Relaxed structures: Mg2VI6

In Mg2VI6, a fraction x of the Mg atoms was replaced by Ca. Every composition used one cell of 9 atoms with 2 of these sites, and the atoms and the lattice relaxed.

Mg2VI6 (P-31m), spin-polarized, relaxed in vdW-DF2 (VASP):
{"group": "P-31m", "cell": {"a": 7.401, "c": 7.011}, "sites": [["I", "6k", 0, 0.3281, 0.2389], ["Mg", "2c", "1/3", "2/3", 0], ["V", "1a", 0, 0, 0]]}

Mg2VI6 (P-31m), spin-polarized, relaxed in rev-vdW-DF2 (VASP):
{"group": "P-31m", "cell": {"a": 7.137, "c": 6.781}, "sites": [["I", "6k", 0, 0.3248, 0.2427], ["Mg", "2c", "1/3", "2/3", 0], ["V", "1a", 0, 0, 0]]}

Mg2VI6 (P-31m), spin-polarized, relaxed in r2SCAN+D3(BJ)-ATM (our DFT code):
{"group": "P-31m", "cell": {"a": 7.151, "c": 6.897}, "sites": [["I", "6k", 0, 0.3272, 0.2386], ["Mg", "2c", "1/3", "2/3", 0], ["V", "1a", 0, 0, 0]]}

Mg2VI6 (P-31m), spin-polarized, relaxed in LDA (CP2K):
{"group": "P-31m", "cell": {"a": 7.075, "c": 6.605}, "sites": [["I", "6k", 0, 0.3205, 0.2462], ["Mg", "2c", "1/3", "2/3", 0], ["V", "1a", 0, 0, 0]]}

CaMgVI6 (P312), spin-polarized, relaxed in rVV10 (our DFT code):
{"group": "P312", "cell": {"a": 7.364, "c": 6.85}, "sites": [["Ca", "1c", "1/3", "2/3", 0], ["I", "6l", 0.3262, 0.0166, 0.2483], ["Mg", "1e", "2/3", "1/3", 0], ["V", "1a", 0, 0, 0]]}

CaMgVI6 (P312), spin-polarized, relaxed in r2SCAN+D3(BJ) (our DFT code):
{"group": "P312", "cell": {"a": 7.321, "c": 6.942}, "sites": [["Ca", "1c", "1/3", "2/3", 0], ["I", "6l", 0.3274, 0.0178, 0.2423], ["Mg", "1e", "2/3", "1/3", 0], ["V", "1a", 0, 0, 0]]}

CaMgVI6 (P312), spin-polarized, relaxed in vdW-DF2 (VASP):
{"group": "P312", "cell": {"a": 7.57, "c": 7.092}, "sites": [["Ca", "1c", "1/3", "2/3", 0], ["I", "6l", 0.3284, 0.0165, 0.2416], ["Mg", "1e", "2/3", "1/3", 0], ["V", "1a", 0, 0, 0]]}

CaMgVI6 (P312), spin-polarized, relaxed in rev-vdW-DF2 (VASP):
{"group": "P312", "cell": {"a": 7.294, "c": 6.887}, "sites": [["Ca", "1c", "1/3", "2/3", 0], ["I", "6l", 0.3252, 0.0171, 0.2447], ["Mg", "1e", "2/3", "1/3", 0], ["V", "1a", 0, 0, 0]]}

CaMgVI6 (P312), spin-polarized, relaxed in r2SCAN+D3(BJ)-ATM (our DFT code):
{"group": "P312", "cell": {"a": 7.331, "c": 6.984}, "sites": [["Ca", "1c", "1/3", "2/3", 0], ["I", "6l", 0.3274, 0.0179, 0.2408], ["Mg", "1e", "2/3", "1/3", 0], ["V", "1a", 0, 0, 0]]}

CaMgVI6 (P312), spin-polarized, relaxed in LDA (CP2K):
{"group": "P312", "cell": {"a": 7.198, "c": 6.735}, "sites": [["Ca", "1c", "1/3", "2/3", 0], ["I", "6l", 0.321, 0.0147, 0.2471], ["Mg", "1e", "2/3", "1/3", 0], ["V", "1a", 0, 0, 0]]}

Ca2VI6 (P-31m), spin-polarized, relaxed in rVV10 (our DFT code):
{"group": "P-31m", "cell": {"a": 7.524, "c": 6.891}, "sites": [["Ca", "2c", "1/3", "2/3", 0], ["I", "6k", 0, 0.3106, 0.2523], ["V", "1a", 0, 0, 0]]}

Ca2VI6 (P-31m), spin-polarized, relaxed in r2SCAN+D3(BJ) (our DFT code):
{"group": "P-31m", "cell": {"a": 7.509, "c": 6.98}, "sites": [["Ca", "2c", "1/3", "2/3", 0], ["I", "6k", 0, 0.3104, 0.2458], ["V", "1a", 0, 0, 0]]}

Ca2VI6 (P-31m), spin-polarized, relaxed in vdW-DF2 (VASP):
{"group": "P-31m", "cell": {"a": 7.746, "c": 7.127}, "sites": [["Ca", "2c", "1/3", "2/3", 0], ["I", "6k", 0, 0.3129, 0.2453], ["V", "1a", 0, 0, 0]]}

Ca2VI6 (P-31m), spin-polarized, relaxed in r2SCAN+D3(BJ)-ATM (our DFT code):
{"group": "P-31m", "cell": {"a": 7.52, "c": 7.015}, "sites": [["Ca", "2c", "1/3", "2/3", 0], ["I", "6k", 0, 0.3102, 0.2445], ["V", "1a", 0, 0, 0]]}

Ca2VI6 (P-31m), spin-polarized, relaxed in LDA (CP2K):
{"group": "P-31m", "cell": {"a": 7.327, "c": 6.794}, "sites": [["Ca", "2c", "1/3", "2/3", 0], ["I", "6k", 0, 0.3077, 0.2498], ["V", "1a", 0, 0, 0]]}
